Relaxed structures: Cmcm TlI(010) on Pnma BaI2(101)

3 cells of TlI(010) on 1 of BaI2(101), with [001] along [010]; the film is strained by +1.3% and +1.0% in the plane and −0.4% along its normal. The learned potential PET-MAD placed the film on the substrate, for up to three pairs of terminations. DFT then relaxed up to 6 Å on each side of the interface, with the rest of the substrate held and the rest of the film rigid, and the same atoms of each slab alone.

The interface (12 Ba, 42 I and 18 Tl atoms), relaxed in r2SCAN+rVV10:
72
Lattice="5.2851 0 0 0 13.9117 0 0 0 51.84" pbc="T T F"
I 1.317 13.373 6.651
I 1.323 7.222 7.012
Ba 3.966 5.213 7.628
I 3.962 10.055 8.446
I 1.325 3.167 8.542
Ba 3.956 13.473 8.743
Ba 1.32 9.068 10.437
I 3.964 6.173 10.772
I 1.32 12.618 11.116
I 3.966 1.878 11.48
Ba 1.321 3.993 12.179
I 3.964 9.922 12.581
I 1.321 7.142 13.585
Ba 3.964 13.071 13.986
I 1.321 1.336 14.541
I 3.964 4.459 15.171
I 1.321 11.11 15.537
Ba 3.964 8.084 15.624
Ba 1.321 3.292 17.381
I 3.964 0.266 17.468
I 1.321 6.917 17.834
I 3.964 10.04 18.464
Ba 1.321 12.217 19.019
I 3.964 4.234 19.42
I 1.321 1.454 20.424
Ba 3.964 7.383 20.826
I 1.323 9.511 21.441
I 3.968 12.677 21.84
I 1.333 5.383 22.416
Ba 3.963 2.413 22.521
Ba 1.327 11.728 24.063
I 1.327 1.265 24.515
I 3.982 8.472 24.591
I 3.983 4.221 25.612
Ba 1.339 6.385 25.773
I 3.973 12.473 26.055
Tl 4.008 1.492 28.214
I 1.361 8.611 28.54
Tl 3.995 6.295 28.834
I 1.356 4.135 28.873
Tl 4.004 10.935 28.933
I 1.356 13.24 29.206
I 4.011 1.85 31.882
I 4.011 6.479 32.029
Tl 1.366 4.041 32.289
Tl 1.369 8.803 32.278
I 4.015 11.102 32.271
Tl 1.366 13.503 32.434
Tl 4.025 4.166 35.129
Tl 4.025 8.803 35.129
Tl 4.025 13.441 35.129
I 1.383 1.852 35.498
I 1.383 6.489 35.498
I 1.383 11.126 35.498
I 4.024 4.171 38.442
I 4.024 8.808 38.442
I 4.024 13.445 38.442
Tl 1.382 1.849 38.813
Tl 1.382 6.486 38.813
Tl 1.382 11.123 38.813
Tl 4.02 1.853 41.568
Tl 4.02 6.49 41.568
Tl 4.02 11.127 41.568
I 1.381 4.174 41.89
I 1.381 8.811 41.89
I 1.381 13.449 41.89
I 4.019 1.859 44.889
I 4.019 6.496 44.889
I 4.019 11.134 44.889
Tl 1.378 4.172 45.189
Tl 1.378 8.809 45.189
Tl 1.378 13.447 45.189

The slab of Pnma BaI2(101) alone (12 Ba and 24 I atoms), relaxed in r2SCAN+rVV10:
36
Lattice="5.2851 0 0 0 13.9117 0 0 0 33.6" pbc="T T F"
I 1.317 13.373 6.921
I 1.323 7.222 7.281
Ba 3.966 5.213 7.897
I 3.962 10.055 8.715
I 1.325 3.167 8.812
Ba 3.956 13.473 9.012
Ba 1.32 9.068 10.707
I 3.964 6.173 11.042
I 1.32 12.618 11.386
I 3.966 1.878 11.749
Ba 1.321 3.993 12.449
I 3.964 9.922 12.85
I 1.321 7.142 13.854
Ba 3.964 13.071 14.256
I 1.321 1.336 14.811
I 3.964 4.459 15.44
I 1.321 11.11 15.806
Ba 3.964 8.084 15.893
I 3.964 0.266 17.738
Ba 1.321 3.292 17.651
I 1.321 6.917 18.104
I 3.964 10.04 18.733
Ba 1.321 12.217 19.288
I 3.964 4.234 19.69
I 1.321 1.454 20.694
Ba 3.964 7.383 21.095
I 1.323 9.514 21.768
I 3.942 12.661 22.181
I 1.331 5.212 22.556
Ba 3.962 2.334 22.841
Ba 1.257 11.785 24.521
I 3.997 8.205 24.623
I 1.318 1.271 24.833
Ba 1.353 6.256 25.71
I 3.99 4.205 26.2
I 3.894 11.707 26.637

The strained slab of Cmcm TlI(010) alone (18 I and 18 Tl atoms), relaxed in r2SCAN+rVV10:
36
Lattice="5.2851 0 0 0 13.9117 0 0 0 30.24" pbc="T T F"
Tl 4.021 6.491 6.945
Tl 4.021 11.129 6.948
Tl 4.021 1.854 6.95
I 1.378 4.173 7.226
I 1.378 8.811 7.225
I 1.378 13.449 7.228
I 4.022 1.857 10.205
I 4.023 6.493 10.202
I 4.023 11.132 10.204
Tl 1.379 4.175 10.532
Tl 1.38 8.812 10.532
Tl 1.379 13.45 10.533
Tl 4.025 4.166 13.28
Tl 4.025 8.803 13.28
Tl 4.025 13.441 13.28
I 1.383 1.852 13.649
I 1.383 6.489 13.649
I 1.383 11.126 13.649
I 4.024 4.171 16.593
I 4.024 8.808 16.593
I 4.024 13.445 16.593
Tl 1.382 1.849 16.965
Tl 1.382 6.486 16.965
Tl 1.382 11.123 16.965
Tl 4.02 1.853 19.719
Tl 4.02 6.49 19.719
Tl 4.02 11.127 19.719
I 1.381 4.174 20.041
I 1.381 8.811 20.041
I 1.381 13.449 20.041
I 4.019 1.859 23.04
I 4.019 6.496 23.04
I 4.019 11.134 23.04
Tl 1.378 4.172 23.34
Tl 1.378 8.809 23.34
Tl 1.378 13.447 23.34

The interface (12 Ba, 42 I and 18 Tl atoms), relaxed in r2SCAN+rVV10:
72
Lattice="5.2851 0 0 0 13.9117 0 0 0 53.76" pbc="T T F"
I 4.001 1.559 6.775
I 1.32 6.856 8.163
Ba 3.965 4.605 8.335
I 3.961 10.314 9.271
I 1.329 2.726 9.743
Ba 3.949 13.816 9.734
Ba 1.319 8.965 11.231
I 3.965 5.992 11.512
I 1.314 12.635 11.775
I 3.966 1.822 12.576
Ba 1.321 3.993 13.071
I 3.964 9.922 13.472
I 1.321 7.142 14.476
Ba 3.964 13.071 14.878
I 1.321 1.336 15.433
I 3.964 4.459 16.062
I 1.321 11.11 16.428
Ba 3.964 8.084 16.515
Ba 1.321 3.292 18.272
I 3.964 0.266 18.36
I 1.321 6.917 18.726
I 3.964 10.04 19.355
Ba 1.321 12.217 19.91
I 3.964 4.234 20.311
I 1.321 1.454 21.316
Ba 3.964 7.383 21.717
I 1.321 9.519 22.17
I 3.966 12.685 22.853
I 1.322 5.362 23.38
Ba 3.964 2.493 23.563
Ba 1.325 11.574 24.858
I 3.963 8.608 25.057
I 1.323 1.084 25.514
I 3.963 4.524 26.712
Ba 1.32 6.809 26.724
I 1.318 10.103 27.786
I 1.313 6.842 30.281
Tl 3.955 4.413 30.401
Tl 3.956 9.501 30.422
Tl 3.951 13.85 30.542
I 1.312 2.224 30.756
I 1.311 11.659 31.197
I 3.953 4.661 33.744
I 3.952 0.02 33.824
I 3.953 9.221 33.753
Tl 1.309 6.946 33.92
Tl 1.309 2.314 34.095
Tl 1.309 11.591 34.372
Tl 3.952 2.309 36.858
Tl 3.952 6.946 36.858
Tl 3.952 11.584 36.858
I 1.31 4.632 37.228
I 1.31 9.269 37.228
I 1.31 13.906 37.228
I 3.951 2.314 40.171
I 3.951 6.951 40.171
I 3.951 11.588 40.171
Tl 1.309 4.629 40.543
Tl 1.309 9.266 40.543
Tl 1.309 13.904 40.543
Tl 3.947 4.633 43.297
Tl 3.947 9.27 43.297
Tl 3.947 13.907 43.297
I 1.308 2.317 43.62
I 1.308 6.954 43.62
I 1.308 11.591 43.62
I 3.946 0.002 46.618
I 3.946 4.639 46.618
I 3.946 9.277 46.618
Tl 1.305 2.315 46.918
Tl 1.305 6.952 46.918
Tl 1.305 11.589 46.918

The slab of Pnma BaI2(101) alone (12 Ba and 24 I atoms), relaxed in r2SCAN+rVV10:
36
Lattice="5.2851 0 0 0 13.9117 0 0 0 34.56" pbc="T T F"
I 4.001 1.559 6.664
I 1.32 6.856 8.053
Ba 3.965 4.605 8.225
I 3.961 10.314 9.161
I 1.329 2.726 9.633
Ba 3.949 13.816 9.624
Ba 1.319 8.965 11.121
I 3.965 5.992 11.402
I 1.314 12.635 11.665
I 3.966 1.822 12.466
Ba 1.321 3.993 12.96
I 3.964 9.922 13.362
I 1.321 7.142 14.366
Ba 3.964 13.071 14.767
I 1.321 1.336 15.322
I 3.964 4.459 15.952
I 1.321 11.11 16.318
Ba 3.964 8.084 16.405
I 3.964 0.266 18.249
Ba 1.321 3.292 18.162
I 1.321 6.917 18.615
I 3.964 10.04 19.245
Ba 1.321 12.217 19.8
I 3.964 4.234 20.201
I 1.321 1.454 21.205
Ba 3.964 7.383 21.607
I 1.321 9.544 22.093
I 3.953 12.637 22.898
I 1.329 5.357 23.173
Ba 3.954 2.407 23.45
I 3.978 8.629 24.931
Ba 1.3 11.46 24.944
I 1.317 1.058 25.403
Ba 1.328 6.756 26.356
I 3.973 4.519 26.532
I 1.358 9.81 27.896

The interface (12 Ba, 42 I and 18 Tl atoms), relaxed in r2SCAN+rVV10:
72
Lattice="5.2851 0 0 0 13.9117 0 0 0 56" pbc="T T F"
I 3.968 1.032 7.033
Ba 1.323 0.288 9.044
I 3.955 11.387 9.38
I 3.954 7.244 10.174
Ba 1.308 9.549 10.954
I 3.964 1.849 11.119
I 1.321 12.805 12.3
Ba 3.96 4.832 12.797
I 1.317 6.976 13.264
I 3.964 10.147 13.863
I 1.321 2.886 14.229
Ba 3.964 13.772 14.316
Ba 1.321 8.98 16.074
I 3.964 5.954 16.161
I 1.321 12.605 16.527
I 3.964 1.816 17.156
Ba 1.321 3.993 17.711
I 3.964 9.922 18.113
I 1.321 7.142 19.117
Ba 3.964 13.071 19.518
I 1.321 1.336 20.073
I 3.964 4.459 20.703
I 1.321 11.11 21.069
Ba 3.964 8.084 21.156
Ba 1.321 3.292 22.913
I 3.964 0.266 23
I 1.319 6.976 23.355
I 3.96 10.076 24.014
Ba 1.318 12.211 24.456
I 3.956 4.337 24.958
I 1.302 1.386 25.94
Ba 3.942 7.545 26.397
I 1.306 9.792 27.143
I 1.289 5.582 28.033
Ba 3.866 2.87 28.157
I 1.212 1.461 29.776
Tl 1.146 8.178 32.363
I 3.791 5.808 32.467
Tl 1.148 12.843 32.508
Tl 1.151 3.504 32.641
I 3.787 10.47 32.702
I 3.799 1.206 32.969
I 1.133 8.08 35.647
I 1.132 12.723 35.798
I 1.132 3.473 35.91
Tl 3.774 5.79 35.925
Tl 3.772 10.417 36.034
Tl 3.772 1.123 36.217
Tl 1.129 1.125 38.83
Tl 1.129 5.763 38.83
Tl 1.129 10.4 38.83
I 3.773 3.448 39.2
I 3.773 8.085 39.2
I 3.773 12.723 39.2
I 1.128 1.13 42.143
I 1.128 5.767 42.143
I 1.128 10.405 42.143
Tl 3.771 3.446 42.515
Tl 3.771 8.083 42.515
Tl 3.771 12.72 42.515
Tl 1.124 3.449 45.27
Tl 1.124 8.086 45.27
Tl 1.124 12.724 45.27
I 3.771 1.133 45.592
I 3.771 5.771 45.592
I 3.771 10.408 45.592
I 1.123 3.456 48.591
I 1.123 8.093 48.591
I 1.123 12.73 48.591
Tl 3.767 1.131 48.891
Tl 3.767 5.769 48.891
Tl 3.767 10.406 48.891

The slab of Pnma BaI2(101) alone (12 Ba and 24 I atoms), relaxed in r2SCAN+rVV10:
36
Lattice="5.2851 0 0 0 13.9117 0 0 0 38.4" pbc="T T F"
I 3.968 1.032 7.629
Ba 1.323 0.288 9.639
I 3.955 11.387 9.976
I 3.954 7.244 10.769
Ba 1.308 9.549 11.55
I 3.964 1.849 11.714
I 1.321 12.805 12.896
Ba 3.96 4.832 13.393
I 1.317 6.976 13.86
I 3.964 10.147 14.459
I 1.321 2.886 14.825
Ba 3.964 13.772 14.912
Ba 1.321 8.98 16.669
I 3.964 5.954 16.757
I 1.321 12.605 17.122
I 3.964 1.816 17.752
Ba 1.321 3.993 18.307
I 3.964 9.922 18.708
I 1.321 7.142 19.712
Ba 3.964 13.071 20.114
I 1.321 1.336 20.669
I 3.964 4.459 21.298
I 1.321 11.11 21.664
Ba 3.964 8.084 21.751
Ba 1.321 3.292 23.509
I 3.964 0.266 23.596
I 1.321 6.976 23.937
I 3.967 10.112 24.55
Ba 1.323 12.232 25.052
I 3.967 4.293 25.515
I 1.323 1.331 26.693
Ba 3.982 7.566 26.874
I 1.333 9.841 27.653
I 1.336 5.688 28.411
Ba 3.968 2.908 28.777
I 1.327 2.144 30.745
